Relaxed structures: P-3m1 MgBe2N2(0001) on R-3c CaCO3(0001)

6 cells of MgBe2N2(0001) on 2 of CaCO3(0001), with [1-100] along [11-20]; the film is strained by −1.6% and −1.6% in the plane and +0.6% along its normal. The learned potential PET-MAD placed the film on the substrate, for up to three pairs of terminations. DFT then relaxed up to 6 Å on each side of the interface, with the rest of the substrate held and the rest of the film rigid, and the same atoms of each slab alone.

The interface (48 Be, 14 C, 14 Ca, 24 Mg, 48 N and 42 O atoms), relaxed in r2SCAN+rVV10:
190
Lattice="-2.5032 4.3357 0 -7.5096 -4.3357 0 0 0 51.84" pbc="T T F"
Ca -2.512 -1.34 6.605
O -5.981 0.97 6.644
O -4.885 -1.711 6.965
O -1.287 1.026 7.12
C -7.143 1.368 7.09
O -3.463 0.592 7.233
C -2.485 1.446 7.199
O -2.8 2.697 7.181
O -7.886 0.553 7.702
Ca -5.26 -0.138 8.564
Ca -9.863 0.068 8.636
O -3.79 -1.524 9.847
O -4.357 1.72 9.918
C -5.002 2.836 9.917
O -1.869 -0.382 9.97
O -6.903 -2.595 10.142
O -8.803 -1.453 10.07
C -7.525 -1.472 10.153
O -6.85 -0.388 10.24
Ca -5.006 -2.89 11.428
Ca -2.503 1.445 11.428
O -5.652 -1.118 12.827
O -8.722 0 12.827
C -5.006 0 12.827
O -3.716 0 12.827
C 0 0 12.827
O -5.652 1.118 12.827
O -0.645 1.118 12.827
O -3.149 3.218 12.827
Ca -7.51 -1.445 14.226
Ca -2.503 -1.445 14.226
O -6.297 -2.89 15.624
C -5.006 -2.89 15.624
O -4.361 -1.773 15.624
O -6.864 0.327 15.624
O -1.858 0.327 15.624
O -3.794 1.445 15.624
C -2.503 1.445 15.624
O -1.858 2.563 15.624
Ca -5.006 0 17.023
Ca 0 0 17.023
O -8.155 -2.563 18.421
C -7.51 -1.445 18.421
O -6.219 -1.445 18.421
C -2.503 -1.445 18.421
O -8.155 -0.327 18.421
O -3.149 -0.327 18.421
O -5.652 1.773 18.421
O -3.716 2.89 18.421
Ca -2.616 1.42 19.796
Ca -7.391 1.466 19.892
O -4.66 1.201 21.027
O -6.649 -3.43 21.2
O -4.218 -0.984 21.212
O -6.332 -0.257 21.224
C -5.069 -0.018 21.157
C -0.059 0.044 21.295
O -1.285 0.442 21.386
O -2.322 3.117 21.392
Ca -7.82 -1.761 22.547
Ca -4.739 2.997 22.636
O -3.226 0.592 23.56
O -6.008 -2.26 23.753
C -7.492 1.325 23.822
O -7.569 0.061 23.863
O -6.314 1.886 23.901
C -2.637 1.582 24.169
Ca -5.221 -0.196 24.288
O -1.379 1.534 24.351
O -3.375 2.59 24.503
Be -3.46 2.844 26.326
Be -0.988 1.39 26.37
Be -8.509 -0.057 26.492
Be -6.027 1.467 26.518
Be -6.048 -1.55 26.559
Be -3.437 -0.05 26.557
N -5.173 -0.049 26.642
N -0.139 -0.045 26.849
N -5.163 -2.931 26.885
N -7.662 -1.486 26.885
N -2.673 -1.489 26.886
N -2.664 1.372 26.906
Mg -6.87 -2.959 28.307
Mg -4.321 -1.502 28.343
Mg -6.868 -0.048 28.322
Mg -1.785 -0.046 28.277
Mg -4.295 1.444 28.297
Mg -1.837 2.824 28.264
N -5.998 -1.488 29.705
N -8.504 -0.047 29.719
N -3.5 -0.046 29.708
N -5.996 1.395 29.703
N -0.992 1.397 29.72
N -3.494 2.845 29.717
Be -5.172 -2.94 30.19
Be -7.677 -1.494 30.187
Be -2.654 -1.486 30.187
Be -0.157 -0.052 30.191
Be -5.162 -0.041 30.186
Be -2.656 1.397 30.184
Be -5.999 -1.492 31.501
Be -8.502 -0.047 31.501
Be -3.496 -0.047 31.501
Be -5.999 1.398 31.501
Be -0.992 1.398 31.501
Be -3.496 2.844 31.501
N -5.164 -2.938 31.977
N -7.667 -1.493 31.977
N -2.661 -1.493 31.977
N -5.164 -0.048 31.977
N -0.158 -0.048 31.977
N -2.661 1.398 31.977
Mg -6.833 -2.938 33.381
Mg -4.33 -1.492 33.381
Mg -6.833 -0.047 33.381
Mg -1.827 -0.047 33.381
Mg -4.33 1.398 33.381
Mg -1.827 2.843 33.381
N -5.998 -1.491 34.784
N -8.501 -0.046 34.784
N -3.495 -0.046 34.784
N -5.998 1.399 34.784
N -0.992 1.399 34.784
N -3.495 2.844 34.784
Be -5.164 -2.937 35.261
Be -7.667 -1.492 35.261
Be -2.661 -1.492 35.261
Be -5.164 -0.047 35.261
Be -0.157 -0.047 35.261
Be -2.661 1.398 35.261
Be -5.999 -1.492 36.586
Be -8.502 -0.047 36.586
Be -3.496 -0.047 36.586
Be -5.999 1.398 36.586
Be -0.992 1.398 36.586
Be -3.496 2.844 36.586
N -5.164 -2.938 37.063
N -7.667 -1.493 37.063
N -2.661 -1.493 37.063
N -5.164 -0.048 37.063
N -0.158 -0.048 37.063
N -2.661 1.398 37.063
Mg -6.833 -2.938 38.466
Mg -4.33 -1.492 38.466
Mg -6.833 -0.047 38.466
Mg -1.827 -0.047 38.466
Mg -4.33 1.398 38.466
Mg -1.827 2.843 38.466
N -5.998 -1.491 39.869
N -8.501 -0.046 39.869
N -3.495 -0.046 39.869
N -5.998 1.399 39.869
N -0.992 1.399 39.869
N -3.495 2.844 39.869
Be -5.164 -2.937 40.346
Be -7.667 -1.492 40.346
Be -2.661 -1.492 40.346
Be -5.164 -0.047 40.346
Be -0.157 -0.047 40.346
Be -2.661 1.398 40.346
Be -5.998 -1.492 41.656
Be -8.501 -0.047 41.656
Be -3.495 -0.047 41.656
Be -5.998 1.398 41.656
Be -0.992 1.398 41.656
Be -3.495 2.843 41.656
N -5.164 -2.937 42.125
N -7.667 -1.492 42.125
N -2.661 -1.492 42.125
N -5.164 -0.047 42.125
N -0.157 -0.047 42.125
N -2.661 1.398 42.125
Mg -6.833 -2.936 43.531
Mg -4.329 -1.491 43.531
Mg -6.832 -0.045 43.531
Mg -1.826 -0.045 43.531
Mg -4.329 1.4 43.531
Mg -1.826 2.845 43.531
N -6 -1.49 44.981
N -8.503 -0.045 44.981
N -3.497 -0.045 44.981
N -6 1.4 44.981
N -0.994 1.4 44.981
N -3.497 2.845 44.981
Be -5.165 -2.936 45.332
Be -7.668 -1.491 45.332
Be -2.662 -1.491 45.332
Be -5.165 -0.046 45.332
Be -0.159 -0.046 45.332
Be -2.662 1.399 45.332

The strained slab of P-3m1 MgBe2N2(0001) alone (48 Be, 24 Mg and 48 N atoms), relaxed in r2SCAN+rVV10:
120
Lattice="-2.5032 4.3357 0 -7.5096 -4.3357 0 0 0 32" pbc="T T F"
Be -6.021 -1.455 6.574
Be -8.525 -0.01 6.574
Be -3.518 -0.01 6.574
Be -6.022 1.436 6.574
Be -1.015 1.435 6.574
Be -3.518 2.881 6.574
N -5.187 -2.9 6.924
N -7.69 -1.455 6.924
N -2.684 -1.455 6.924
N -5.187 -0.01 6.924
N -0.181 -0.01 6.924
N -2.684 1.436 6.924
Mg -6.856 -2.9 8.378
Mg -4.353 -1.455 8.378
Mg -6.856 -0.009 8.378
Mg -1.85 -0.009 8.378
Mg -4.353 1.436 8.378
Mg -1.85 2.881 8.378
N -6.022 -1.454 9.789
N -8.525 -0.009 9.788
N -3.518 -0.009 9.788
N -6.022 1.436 9.789
N -1.015 1.436 9.788
N -3.519 2.881 9.788
Be -5.187 -2.9 10.263
Be -7.691 -1.454 10.263
Be -2.684 -1.454 10.263
Be -5.187 -0.009 10.263
Be -0.181 -0.009 10.263
Be -2.684 1.436 10.264
Be -6.022 -1.454 11.577
Be -8.525 -0.009 11.577
Be -3.518 -0.009 11.577
Be -6.022 1.436 11.577
Be -1.015 1.436 11.577
Be -3.518 2.882 11.577
N -5.187 -2.9 12.054
N -7.69 -1.455 12.054
N -2.684 -1.455 12.054
N -5.187 -0.009 12.054
N -0.181 -0.01 12.054
N -2.684 1.436 12.054
Mg -6.856 -2.9 13.458
Mg -4.353 -1.454 13.458
Mg -6.856 -0.009 13.458
Mg -1.849 -0.009 13.458
Mg -4.353 1.436 13.458
Mg -1.849 2.881 13.458
N -6.021 -1.453 14.861
N -8.524 -0.008 14.861
N -3.518 -0.008 14.861
N -6.021 1.437 14.861
N -1.015 1.437 14.861
N -3.518 2.882 14.861
Be -5.187 -2.899 15.337
Be -7.69 -1.454 15.337
Be -2.683 -1.454 15.337
Be -5.187 -0.009 15.337
Be -0.18 -0.009 15.337
Be -2.683 1.437 15.337
Be -6.022 -1.454 16.662
Be -8.525 -0.009 16.662
Be -3.518 -0.009 16.662
Be -6.022 1.436 16.662
Be -1.015 1.436 16.662
Be -3.518 2.882 16.662
N -5.187 -2.9 17.139
N -7.69 -1.455 17.139
N -2.684 -1.455 17.139
N -5.187 -0.009 17.139
N -0.181 -0.01 17.139
N -2.684 1.436 17.139
Mg -6.856 -2.9 18.543
Mg -4.353 -1.454 18.543
Mg -6.856 -0.009 18.543
Mg -1.849 -0.009 18.543
Mg -4.353 1.436 18.543
Mg -1.849 2.881 18.543
N -6.021 -1.453 19.946
N -8.524 -0.008 19.946
N -3.518 -0.008 19.946
N -6.021 1.437 19.946
N -1.015 1.437 19.946
N -3.518 2.882 19.946
Be -5.187 -2.899 20.422
Be -7.69 -1.454 20.422
Be -2.683 -1.454 20.422
Be -5.187 -0.009 20.422
Be -0.18 -0.009 20.422
Be -2.683 1.437 20.422
Be -6.021 -1.454 21.732
Be -8.524 -0.009 21.732
Be -3.518 -0.009 21.732
Be -6.021 1.436 21.732
Be -1.015 1.436 21.732
Be -3.518 2.881 21.732
N -5.187 -2.899 22.202
N -7.69 -1.454 22.202
N -2.683 -1.454 22.202
N -5.187 -0.009 22.202
N -0.18 -0.009 22.202
N -2.683 1.436 22.202
Mg -6.855 -2.898 23.607
Mg -4.352 -1.452 23.607
Mg -6.855 -0.007 23.607
Mg -1.849 -0.007 23.607
Mg -4.352 1.438 23.607
Mg -1.849 2.883 23.607
N -6.023 -1.452 25.058
N -8.526 -0.007 25.058
N -3.52 -0.007 25.058
N -6.023 1.438 25.058
N -1.016 1.438 25.058
N -3.52 2.883 25.058
Be -5.188 -2.898 25.409
Be -7.691 -1.453 25.409
Be -2.685 -1.453 25.409
Be -5.188 -0.008 25.409
Be -0.182 -0.008 25.409
Be -2.685 1.438 25.409

The interface (48 Be, 14 C, 14 Ca, 24 Mg, 48 N and 42 O atoms), relaxed in r2SCAN+rVV10:
190
Lattice="-2.5032 4.3357 0 -7.5096 -4.3357 0 0 0 53.76" pbc="T T F"
O -6.296 1.671 7.037
O -7.723 -0.042 7.149
C -7.487 1.228 7.133
O -5.986 -2.305 7.322
Ca -5.353 -0.203 8.093
Ca -7.192 -4.101 8.35
O -1.798 -0.315 9.295
C -2.506 -1.393 9.457
O -4.446 1.788 9.473
O -8.847 -1.484 9.623
O -3.778 -1.274 9.636
C -7.573 -1.455 9.817
O -6.941 -0.341 9.826
O -6.945 -2.558 9.982
Ca -2.572 1.363 10.95
Ca -4.93 -2.81 11.096
O -5.652 -1.118 12.457
O -8.722 0 12.457
C -5.006 0 12.457
O -3.716 0 12.457
C 0 0 12.457
O -5.652 1.118 12.457
O -0.645 1.118 12.457
O -3.149 3.218 12.457
Ca -7.51 -1.445 13.856
Ca -2.503 -1.445 13.856
O -6.297 -2.89 15.254
C -5.006 -2.89 15.254
O -4.361 -1.773 15.254
O -6.864 0.327 15.254
O -1.858 0.327 15.254
O -3.794 1.445 15.254
C -2.503 1.445 15.254
O -1.858 2.563 15.254
Ca -5.006 0 16.653
Ca 0 0 16.653
O -8.155 -2.563 18.051
C -7.51 -1.445 18.051
O -6.219 -1.445 18.051
C -2.503 -1.445 18.051
O -8.155 -0.327 18.051
O -3.149 -0.327 18.051
O -5.652 1.773 18.051
O -3.716 2.89 18.051
Ca -5.006 -2.89 19.45
Ca -2.503 1.445 19.45
O -6.954 -3.202 20.712
O -9.332 -1.088 20.791
O -4.307 -1.107 20.805
O -1.307 -0.086 20.794
O -6.231 0.023 20.828
C -0.024 -0.012 20.77
C -4.946 0.006 20.881
O -4.286 1.106 21.015
Ca -7.492 -1.463 22.146
Ca -2.51 -1.403 22.321
O -5.47 -1.692 23.372
O -8.235 0.431 23.364
O -1.248 1.344 23.412
C -7.476 1.458 23.482
O -6.206 1.344 23.692
C -2.495 1.377 23.715
O -3.158 2.478 23.717
O -3.078 0.259 24.017
Ca -7.47 -4.275 24.98
Ca -5.114 -0.186 25.084
O -6.641 -2.275 25.825
O -8.822 -1.772 25.872
C -7.589 -1.401 25.89
O -7.292 -0.147 25.882
Be -6.694 -2.81 27.633
Be -6.815 0.048 27.615
Be -1.721 2.85 27.616
Be -1.753 0.025 27.739
Be -4.213 1.47 27.731
Be -4.225 -1.457 27.758
N -5.057 0.016 27.829
N -0.076 0.023 27.907
N -2.562 -1.433 28.076
N -2.587 1.44 28.14
N -5.054 -2.843 28.174
N -7.576 -1.419 28.235
Mg -5.939 -1.441 29.533
Mg -8.404 0.019 29.502
Mg -5.928 1.456 29.536
Mg -0.885 1.485 29.517
Mg -3.377 2.905 29.518
Mg -3.384 0.021 29.55
N -6.741 -2.88 30.946
N -4.236 -1.42 30.931
N -6.732 0.019 30.944
N -1.728 0.016 30.93
N -4.24 1.46 30.926
N -1.738 2.911 30.941
Be -5.075 -2.877 31.41
Be -7.577 -1.427 31.41
Be -2.564 -1.429 31.407
Be -5.074 0.016 31.415
Be -0.06 0.019 31.412
Be -2.562 1.467 31.409
Be -6.739 -2.873 32.726
Be -4.236 -1.428 32.726
Be -6.739 0.017 32.726
Be -1.733 0.017 32.726
Be -4.236 1.462 32.726
Be -1.733 2.908 32.726
N -5.071 -2.873 33.202
N -7.574 -1.427 33.202
N -2.567 -1.427 33.202
N -5.071 0.018 33.202
N -0.064 0.018 33.202
N -2.568 1.463 33.202
Mg -5.905 -1.428 34.606
Mg -8.408 0.018 34.606
Mg -3.402 0.018 34.606
Mg -5.905 1.463 34.606
Mg -0.898 1.463 34.606
Mg -3.402 2.908 34.606
N -6.738 -2.873 36.009
N -4.235 -1.428 36.009
N -6.738 0.017 36.009
N -1.732 0.017 36.009
N -4.235 1.463 36.009
N -1.732 2.908 36.009
Be -5.07 -2.873 36.486
Be -7.573 -1.428 36.486
Be -2.566 -1.428 36.486
Be -5.07 0.018 36.486
Be -0.063 0.018 36.486
Be -2.567 1.463 36.486
Be -6.739 -2.873 37.811
Be -4.236 -1.428 37.811
Be -6.739 0.017 37.811
Be -1.733 0.017 37.811
Be -4.236 1.462 37.811
Be -1.733 2.908 37.811
N -5.071 -2.873 38.288
N -7.574 -1.427 38.288
N -2.567 -1.427 38.288
N -5.071 0.018 38.288
N -0.064 0.018 38.288
N -2.568 1.463 38.288
Mg -5.905 -1.428 39.691
Mg -8.408 0.018 39.691
Mg -3.402 0.018 39.691
Mg -5.905 1.463 39.691
Mg -0.898 1.463 39.691
Mg -3.402 2.908 39.691
N -6.738 -2.873 41.094
N -4.235 -1.428 41.094
N -6.738 0.017 41.094
N -1.732 0.017 41.094
N -4.235 1.463 41.094
N -1.732 2.908 41.094
Be -5.07 -2.873 41.571
Be -7.573 -1.428 41.571
Be -2.566 -1.428 41.571
Be -5.07 0.018 41.571
Be -0.063 0.018 41.571
Be -2.567 1.463 41.571
Be -6.739 -2.873 42.881
Be -4.236 -1.427 42.881
Be -6.739 0.018 42.881
Be -1.732 0.018 42.881
Be -4.236 1.463 42.881
Be -1.732 2.908 42.881
N -5.07 -2.873 43.35
N -7.573 -1.427 43.35
N -2.567 -1.427 43.35
N -5.07 0.018 43.35
N -0.063 0.018 43.35
N -2.567 1.463 43.35
Mg -5.903 -1.428 44.756
Mg -8.406 0.017 44.756
Mg -3.4 0.017 44.756
Mg -5.903 1.462 44.756
Mg -0.896 1.462 44.756
Mg -3.4 2.908 44.756
N -6.738 -2.875 46.206
N -4.235 -1.43 46.206
N -6.738 0.015 46.206
N -1.732 0.015 46.206
N -4.235 1.461 46.206
N -1.732 2.906 46.206
Be -5.07 -2.874 46.557
Be -7.573 -1.429 46.557
Be -2.566 -1.429 46.557
Be -5.07 0.016 46.557
Be -0.063 0.016 46.557
Be -2.567 1.461 46.557
